Relaxed crystal structures

K2NaScF6 (Fm-3m), relaxed in PBE:
{"group": "Fm-3m", "cell": {"a": 8.608}, "sites": [["K", "8c", 0.25, 0.25, 0.25], ["Na", "4a", 0, 0, 0], ["Sc", "4b", 0.5, 0.5, 0.5], ["F", "24e", 0.2647, 0, 0]]}

K2LiGaF6 (Fm-3m), relaxed in PBE:
{"group": "Fm-3m", "cell": {"a": 8.108}, "sites": [["K", "8c", 0.25, 0.25, 0.25], ["Li", "4a", 0, 0, 0], ["Ga", "4b", 0.5, 0.5, 0.5], ["F", "24e", 0.2617, 0, 0]]}

K2LiScF6 (Fm-3m), relaxed in PBE:
{"group": "Fm-3m", "cell": {"a": 8.278}, "sites": [["K", "8c", 0.25, 0.25, 0.25], ["Li", "4a", 0, 0, 0], ["Sc", "4b", 0.5, 0.5, 0.5], ["F", "24e", 0.2548, 0, 0]]}

Na3AlF6 (Fm-3m), relaxed in PBE:
{"group": "Fm-3m", "cell": {"a": 8.025}, "sites": [["Na", "8c", 0.25, 0.25, 0.25], ["Na", "4a", 0, 0, 0], ["Al", "4b", 0.5, 0.5, 0.5], ["F", "24e", 0.2732, 0, 0]]}

NaLiSr2F6 (Fm-3m), relaxed in PBE:
{"group": "Fm-3m", "cell": {"a": 8.029}, "sites": [["Sr", "8c", 0.25, 0.25, 0.25], ["Na", "4a", 0, 0, 0], ["Li", "4b", 0.5, 0.5, 0.5], ["F", "24e", 0.2606, 0, 0]]}

K2CaBeF6 (Fm-3m), relaxed in PBE:
{"group": "Fm-3m", "cell": {"a": 8.13}, "sites": [["K", "8c", 0.25, 0.25, 0.25], ["Ca", "4a", 0, 0, 0], ["Be", "4b", 0.5, 0.5, 0.5], ["F", "24e", 0.2768, 0, 0]]}

RbKLiAlF6 (F-43m), relaxed in PBE:
{"group": "F-43m", "cell": {"a": 8.114}, "sites": [["K", "4c", 0.25, 0.25, 0.25], ["Rb", "4d", 0.75, 0.75, 0.75], ["Li", "4a", 0, 0, 0], ["Al", "4b", 0.5, 0.5, 0.5], ["F", "24f", 0.2717, 0, 0]]}
